Relaxed structures: Fm-3m Pt(111) on P63/mmc Ti2AlC(0001)

16 cells of Pt(111) on 13 of Ti2AlC(0001), with [01-1] along [7-5-20]; the film is strained by −1.1% and −1.1% in the plane and +1.7% along its normal. The learned potential PET-MAD placed the film on the substrate, for up to three pairs of terminations. DFT then relaxed up to 6 Å on each side of the interface, with the rest of the substrate held and the rest of the film rigid, and the same atoms of each slab alone.

The interface (Al26C26Pt96Ti52), relaxed in r2SCAN+rVV10:
200
Lattice="-3.052 10.5724 0 -7.63 -7.9293 0 0 0 38.4" pbc="T T F"
Al -7.624 -6.169 6.603
Al -6.098 -3.526 6.603
Al -7.624 -0.883 6.603
Al -4.572 -0.883 6.603
Al -1.52 -0.883 6.603
Al -9.15 1.76 6.603
Al -6.098 1.76 6.603
Al -3.046 1.76 6.603
Al -7.624 4.403 6.603
Al -4.572 4.403 6.603
Al -1.52 4.403 6.603
Al -6.098 7.046 6.603
Al -3.046 7.046 6.603
Ti -7.629 -4.406 8.836
Ti -4.577 -4.406 8.836
Ti -9.155 -1.762 8.836
Ti -6.103 -1.763 8.836
Ti -3.051 -1.762 8.836
Ti -7.629 0.881 8.836
Ti -4.577 0.881 8.836
Ti -1.525 0.881 8.836
Ti -9.155 3.524 8.836
Ti -6.103 3.524 8.836
Ti -3.051 3.524 8.836
Ti -4.577 6.167 8.836
Ti -3.051 8.81 8.836
C -6.103 -5.287 9.999
C -7.629 -2.644 9.999
C -4.577 -2.644 9.999
C -9.155 -0.001 9.999
C -6.103 -0.001 9.999
C -3.051 -0.001 9.999
C -7.629 2.642 9.999
C -4.577 2.642 9.999
C -1.525 2.642 9.999
C -6.103 5.285 9.999
C -3.051 5.285 9.999
C -4.577 7.929 9.999
C -3.051 10.572 9.999
Ti -7.629 -6.168 11.145
Ti -6.103 -3.525 11.145
Ti -7.629 -0.882 11.145
Ti -4.577 -0.881 11.145
Ti -1.525 -0.881 11.145
Ti -9.155 1.762 11.145
Ti -6.103 1.762 11.145
Ti -3.051 1.762 11.145
Ti -7.629 4.405 11.145
Ti -4.577 4.405 11.145
Ti -1.525 4.405 11.145
Ti -6.103 7.048 11.145
Ti -3.051 7.048 11.145
Al -7.63 -4.405 13.394
Al -4.578 -4.405 13.394
Al -9.156 -1.762 13.394
Al -6.104 -1.762 13.394
Al -3.052 -1.762 13.394
Al -7.63 0.881 13.394
Al -4.578 0.881 13.394
Al -1.526 0.881 13.394
Al -9.156 3.524 13.394
Al -6.104 3.524 13.394
Al -3.052 3.524 13.394
Al -4.578 6.167 13.394
Al -3.052 8.81 13.394
Ti -7.615 -6.161 15.637
Ti -1.54 -0.864 15.637
Ti -9.164 1.749 15.634
Ti -3.055 1.775 15.647
Ti -7.621 4.398 15.646
Ti -4.581 4.405 15.64
Ti -3.07 7.047 15.643
Ti -6.092 -3.525 15.675
Ti -7.643 -0.893 15.669
Ti -4.589 -0.87 15.677
Ti -6.118 1.75 15.655
Ti -1.518 4.401 15.655
Ti -6.111 7.065 15.66
C -6.061 -5.295 16.808
C -7.63 -2.666 16.835
C -9.193 -0.03 16.8
C -6.133 -0.006 16.841
C -3.07 0.045 16.808
C -0.003 0.007 16.776
C -7.634 2.624 16.788
C -1.514 2.649 16.787
C -4.594 2.655 16.771
C -6.086 5.288 16.774
C -3.063 5.271 16.769
C -4.596 7.947 16.792
C -4.572 -2.624 16.852
Ti -7.594 -4.476 17.974
Ti -4.501 -4.409 17.98
Ti -9.198 -1.82 17.975
Ti -6.127 -1.772 17.981
Ti -3.019 -1.684 17.976
Ti -7.714 0.872 17.972
Ti -4.63 0.942 17.979
Ti -1.507 0.903 17.957
Ti -9.148 3.495 17.953
Ti -6.117 3.54 17.963
Ti -3.07 3.503 17.959
Ti -4.55 6.172 17.962
Ti -3.079 8.831 17.952
Pt -7.299 -6.341 20.087
Pt -1.441 -0.52 20.089
Pt -9.417 1.634 20.073
Pt -2.248 2.224 20.135
Pt -4.833 2.885 20.129
Pt -7.607 3.594 20.124
Pt -3.017 4.941 20.132
Pt -5.737 5.485 20.138
Pt -3.722 7.495 20.121
Pt -5.452 -4.366 20.245
Pt -8.04 -3.601 20.242
Pt -8.621 -0.935 20.21
Pt -4.047 0.132 20.241
Pt -6.67 0.958 20.217
Pt -3.409 -2.519 20.258
Pt -6.025 -1.715 20.423
Pt -8.357 -5.235 22.54
Pt -9.86 0.068 22.529
Pt -7.935 2.04 22.527
Pt -10.624 2.68 22.489
Pt -6.035 3.984 22.547
Pt -8.743 4.645 22.548
Pt -4.155 5.98 22.545
Pt -4.887 8.601 22.541
Pt -6.463 -3.27 22.645
Pt -9.129 -2.557 22.585
Pt -4.477 -1.306 22.649
Pt -7.177 -0.577 22.633
Pt -2.578 0.693 22.553
Pt -5.227 1.367 22.59
Pt -3.366 3.36 22.55
Pt -6.829 6.592 22.597
Pt -6.821 -4.844 24.887
Pt -4.906 -2.863 24.912
Pt -7.59 -2.177 24.908
Pt -2.977 -0.865 24.894
Pt -5.655 -0.198 24.912
Pt -8.344 0.473 24.88
Pt -1.079 1.118 24.859
Pt -3.739 1.784 24.892
Pt -6.424 2.437 24.881
Pt -9.102 3.093 24.855
Pt -1.855 3.769 24.882
Pt -4.522 4.422 24.886
Pt -7.197 5.06 24.888
Pt -2.63 6.422 24.882
Pt -5.288 7.061 24.884
Pt -3.377 9.055 24.855
Pt -7.205 -6.42 27.175
Pt -5.298 -4.437 27.175
Pt -7.968 -3.777 27.175
Pt -3.39 -2.455 27.175
Pt -6.061 -1.794 27.175
Pt -8.731 -1.133 27.175
Pt -1.483 -0.473 27.175
Pt -4.153 0.188 27.175
Pt -6.824 0.849 27.175
Pt -9.494 1.51 27.175
Pt -2.246 2.171 27.175
Pt -4.916 2.831 27.175
Pt -7.587 3.492 27.175
Pt -3.009 4.814 27.175
Pt -5.679 5.474 27.175
Pt -3.772 7.457 27.175
Pt -8.349 -5.317 29.464
Pt -6.442 -3.334 29.464
Pt -9.112 -2.674 29.464
Pt -4.534 -1.352 29.464
Pt -7.205 -0.691 29.464
Pt -9.875 -0.031 29.464
Pt -2.627 0.63 29.464
Pt -5.297 1.291 29.464
Pt -7.968 1.952 29.464
Pt -10.638 2.612 29.464
Pt -3.39 3.273 29.464
Pt -6.06 3.934 29.464
Pt -8.731 4.595 29.464
Pt -4.153 5.916 29.464
Pt -6.823 6.577 29.464
Pt -4.916 8.559 29.464
Pt -6.826 -4.873 31.793
Pt -4.918 -2.891 31.793
Pt -7.589 -2.23 31.793
Pt -3.011 -0.909 31.793
Pt -5.681 -0.248 31.793
Pt -8.352 0.413 31.793
Pt -1.103 1.073 31.793
Pt -3.774 1.734 31.793
Pt -6.444 2.395 31.793
Pt -9.115 3.056 31.793
Pt -1.866 3.717 31.793
Pt -4.537 4.377 31.793
Pt -7.207 5.038 31.793
Pt -2.629 6.36 31.793
Pt -5.3 7.02 31.793
Pt -3.392 9.003 31.793

The strained slab of Fm-3m Pt(111) alone (Pt96), relaxed in r2SCAN+rVV10:
96
Lattice="-3.052 10.5724 0 -7.63 -7.9293 0 0 0 25.6" pbc="T T F"
Pt -7.141 -6.183 7.051
Pt -5.233 -4.2 7.051
Pt -7.904 -3.539 7.051
Pt -3.326 -2.218 7.051
Pt -5.997 -1.557 7.051
Pt -8.667 -0.896 7.051
Pt -1.418 -0.236 7.051
Pt -4.089 0.425 7.051
Pt -6.76 1.086 7.051
Pt -9.43 1.747 7.051
Pt -2.182 2.407 7.051
Pt -4.852 3.068 7.051
Pt -7.522 3.729 7.051
Pt -2.945 5.051 7.051
Pt -5.615 5.711 7.051
Pt -3.708 7.694 7.051
Pt -7.535 -7.783 9.374
Pt -5.628 -5.8 9.374
Pt -8.298 -5.139 9.374
Pt -3.72 -3.818 9.374
Pt -6.391 -3.157 9.374
Pt -9.061 -2.496 9.374
Pt -1.813 -1.836 9.374
Pt -4.483 -1.175 9.374
Pt -7.154 -0.514 9.374
Pt -9.824 0.147 9.374
Pt -2.576 0.807 9.374
Pt -5.246 1.468 9.374
Pt -7.917 2.129 9.374
Pt -3.339 3.451 9.374
Pt -6.009 4.111 9.374
Pt -4.102 6.094 9.374
Pt -6.795 -4.797 11.665
Pt -4.888 -2.815 11.665
Pt -7.558 -2.154 11.665
Pt -2.98 -0.833 11.665
Pt -5.651 -0.172 11.665
Pt -8.321 0.489 11.665
Pt -1.073 1.15 11.665
Pt -3.743 1.81 11.665
Pt -6.414 2.471 11.665
Pt -9.084 3.132 11.665
Pt -1.836 3.793 11.665
Pt -4.506 4.454 11.665
Pt -7.177 5.114 11.665
Pt -2.599 6.436 11.665
Pt -5.269 7.097 11.665
Pt -3.362 9.079 11.665
Pt -7.183 -6.37 13.945
Pt -5.276 -4.388 13.945
Pt -7.946 -3.727 13.945
Pt -3.368 -2.405 13.945
Pt -6.038 -1.745 13.945
Pt -8.709 -1.084 13.945
Pt -1.46 -0.423 13.945
Pt -4.131 0.238 13.945
Pt -6.801 0.898 13.945
Pt -9.472 1.559 13.945
Pt -2.224 2.22 13.945
Pt -4.894 2.881 13.945
Pt -7.564 3.542 13.945
Pt -2.986 4.863 13.945
Pt -5.657 5.524 13.945
Pt -3.749 7.506 13.945
Pt -8.327 -5.267 16.234
Pt -6.42 -3.285 16.234
Pt -9.09 -2.624 16.234
Pt -4.512 -1.303 16.234
Pt -7.183 -0.642 16.234
Pt -9.853 0.019 16.234
Pt -2.605 0.68 16.234
Pt -5.275 1.34 16.234
Pt -7.946 2.001 16.234
Pt -10.616 2.662 16.234
Pt -3.368 3.323 16.234
Pt -6.038 3.984 16.234
Pt -8.709 4.644 16.234
Pt -4.131 5.966 16.234
Pt -6.801 6.627 16.234
Pt -4.894 8.609 16.234
Pt -6.804 -4.824 18.562
Pt -4.896 -2.842 18.562
Pt -7.567 -2.181 18.562
Pt -2.989 -0.859 18.562
Pt -5.659 -0.198 18.562
Pt -8.33 0.462 18.562
Pt -1.081 1.123 18.562
Pt -3.752 1.784 18.562
Pt -6.422 2.445 18.562
Pt -9.093 3.105 18.562
Pt -1.844 3.766 18.562
Pt -4.515 4.427 18.562
Pt -7.185 5.088 18.562
Pt -2.607 6.409 18.562
Pt -5.278 7.07 18.562
Pt -3.37 9.052 18.562

The interface (Al26C26Pt96Ti52), relaxed in r2SCAN+rVV10:
200
Lattice="-3.052 10.5724 0 -7.63 -7.9293 0 0 0 38.4" pbc="T T F"
Ti -7.629 -6.17 6.698
Ti -6.103 -3.527 6.698
Ti -7.629 -0.884 6.698
Ti -4.577 -0.884 6.698
Ti -1.525 -0.883 6.698
Ti -9.155 1.76 6.698
Ti -6.103 1.76 6.698
Ti -3.051 1.76 6.698
Ti -7.629 4.403 6.698
Ti -4.577 4.403 6.698
Ti -1.525 4.403 6.698
Ti -6.103 7.046 6.698
Ti -3.051 7.046 6.698
C -6.102 -5.289 7.849
C -7.628 -2.646 7.849
C -4.576 -2.646 7.849
C -9.154 -0.003 7.849
C -6.102 -0.003 7.849
C -3.05 -0.003 7.849
C -10.68 2.64 7.849
C -7.628 2.64 7.849
C -4.576 2.64 7.849
C -1.524 2.64 7.849
C -6.102 5.283 7.849
C -3.05 5.283 7.849
C -4.576 7.926 7.849
Ti -7.627 -4.408 8.997
Ti -4.575 -4.408 8.997
Ti -9.153 -1.765 8.997
Ti -6.101 -1.765 8.997
Ti -3.049 -1.765 8.997
Ti -7.627 0.878 8.997
Ti -4.575 0.878 8.997
Ti -1.523 0.878 8.997
Ti -9.153 3.522 8.997
Ti -6.101 3.522 8.997
Ti -3.049 3.522 8.997
Ti -4.575 6.165 8.997
Ti -3.049 8.808 8.997
Al -7.63 -6.167 11.255
Al -6.104 -3.524 11.255
Al -7.63 -0.881 11.255
Al -4.578 -0.881 11.255
Al -1.526 -0.881 11.255
Al -9.156 1.762 11.255
Al -6.104 1.762 11.255
Al -3.052 1.762 11.255
Al -7.63 4.405 11.255
Al -4.578 4.405 11.255
Al -1.526 4.405 11.255
Al -6.104 7.048 11.255
Al -3.052 7.048 11.255
Ti -7.639 -4.399 13.518
Ti -4.588 -4.389 13.513
Ti -9.152 -1.76 13.525
Ti -3.063 -1.765 13.527
Ti -1.533 0.864 13.519
Ti -9.143 3.522 13.52
Ti -6.101 3.511 13.527
Ti -3.067 3.501 13.512
Ti -4.579 6.163 13.493
Ti -3.03 8.803 13.513
Ti -6.115 -1.758 13.56
Ti -7.618 0.882 13.562
Ti -4.582 0.863 13.561
C -6.112 -5.27 14.645
C -10.66 2.638 14.646
C -1.539 2.622 14.645
C -6.106 5.3 14.63
C -3.066 5.271 14.631
C -4.56 7.919 14.631
C -4.593 -2.652 14.688
C -7.645 -2.647 14.698
C -9.152 0.013 14.688
C -6.105 -0.004 14.736
C -3.043 -0.017 14.699
C -4.565 2.628 14.689
C -7.622 2.653 14.7
Ti -7.629 -6.168 15.781
Ti -6.13 -3.54 15.844
Ti -1.476 -0.915 15.777
Ti -3.025 1.743 15.847
Ti -9.155 1.791 15.847
Ti -4.603 4.42 15.787
Ti -1.576 4.375 15.775
Ti -7.628 4.463 15.778
Ti -3.054 7.012 15.787
Ti -6.076 7.059 15.786
Ti -7.667 -0.883 15.857
Ti -4.562 -0.917 15.858
Ti -6.082 1.79 15.859
Al -4.584 6.16 18.043
Al -6.057 -6.102 18.097
Al -8.479 -4.839 18.098
Al -4.419 -3.889 18.122
Al -9.26 -2.12 18.099
Al -2.703 -1.677 18.098
Al -0.729 0.362 18.095
Al -3.591 3.393 18.126
Al -6.363 3.772 18.104
Al -2.683 8.407 18.123
Al -6.344 -1.713 18.198
Al -4.518 0.639 18.2
Al -7.458 1.053 18.199
Pt -4.93 4.594 20.019
Pt -3.057 6.633 20.016
Pt -5.759 7.238 20.019
Pt -6.112 -0.012 20.107
Pt -1.555 1.39 20.143
Pt -9.605 3.235 20.14
Pt -2.204 4.016 20.064
Pt -7.621 5.164 20.065
Pt -3.926 9.287 20.062
Pt -7.175 -4.666 20.154
Pt -5.326 -2.709 20.189
Pt -7.957 -1.981 20.184
Pt -3.488 -0.632 20.185
Pt -8.837 0.655 20.181
Pt -4.171 2.015 20.195
Pt -6.892 2.569 20.195
Pt -3.435 5.078 22.445
Pt -6.101 5.723 22.447
Pt -4.212 7.705 22.445
Pt -7.632 -6.17 22.532
Pt -5.706 -4.204 22.537
Pt -8.383 -3.522 22.518
Pt -3.804 -2.211 22.511
Pt -6.474 -1.54 22.544
Pt -9.177 -0.887 22.509
Pt -1.92 -0.208 22.512
Pt -4.589 0.457 22.542
Pt -7.26 1.091 22.545
Pt -9.949 1.752 22.528
Pt -2.665 2.452 22.532
Pt -5.341 3.107 22.508
Pt -8.021 3.733 22.517
Pt -6.105 -5.756 24.829
Pt -4.188 -3.771 24.822
Pt -6.868 -3.11 24.837
Pt -2.293 -1.79 24.813
Pt -4.96 -1.127 24.837
Pt -7.643 -0.471 24.837
Pt -0.395 0.192 24.825
Pt -3.061 0.864 24.834
Pt -5.731 1.528 24.838
Pt -8.405 2.173 24.835
Pt -1.151 2.846 24.828
Pt -3.827 3.519 24.82
Pt -6.489 4.171 24.814
Pt -1.922 5.482 24.815
Pt -4.584 6.148 24.792
Pt -2.689 8.115 24.819
Pt -7.265 -4.692 27.114
Pt -5.358 -2.71 27.114
Pt -8.028 -2.049 27.114
Pt -3.45 -0.727 27.114
Pt -6.121 -0.067 27.114
Pt -8.791 0.594 27.114
Pt -1.543 1.255 27.114
Pt -4.213 1.916 27.114
Pt -6.884 2.577 27.114
Pt -9.554 3.237 27.114
Pt -2.306 3.898 27.114
Pt -4.976 4.559 27.114
Pt -7.647 5.22 27.114
Pt -3.069 6.541 27.114
Pt -5.739 7.202 27.114
Pt -3.832 9.184 27.114
Pt -7.646 -6.232 29.403
Pt -5.739 -4.25 29.403
Pt -8.409 -3.589 29.403
Pt -3.832 -2.268 29.403
Pt -6.502 -1.607 29.403
Pt -9.172 -0.946 29.403
Pt -1.924 -0.285 29.403
Pt -4.595 0.375 29.403
Pt -7.265 1.036 29.403
Pt -9.935 1.697 29.403
Pt -2.687 2.358 29.403
Pt -5.357 3.019 29.403
Pt -8.028 3.679 29.403
Pt -3.45 5.001 29.403
Pt -6.12 5.662 29.403
Pt -4.213 7.644 29.403
Pt -6.123 -5.789 31.731
Pt -4.216 -3.807 31.731
Pt -6.886 -3.146 31.731
Pt -2.308 -1.824 31.731
Pt -4.979 -1.164 31.731
Pt -7.649 -0.503 31.731
Pt -0.401 0.158 31.731
Pt -3.071 0.819 31.731
Pt -5.742 1.48 31.731
Pt -8.412 2.14 31.731
Pt -1.164 2.801 31.731
Pt -3.834 3.462 31.731
Pt -6.505 4.123 31.731
Pt -1.927 5.444 31.731
Pt -4.597 6.105 31.731
Pt -2.69 8.087 31.731
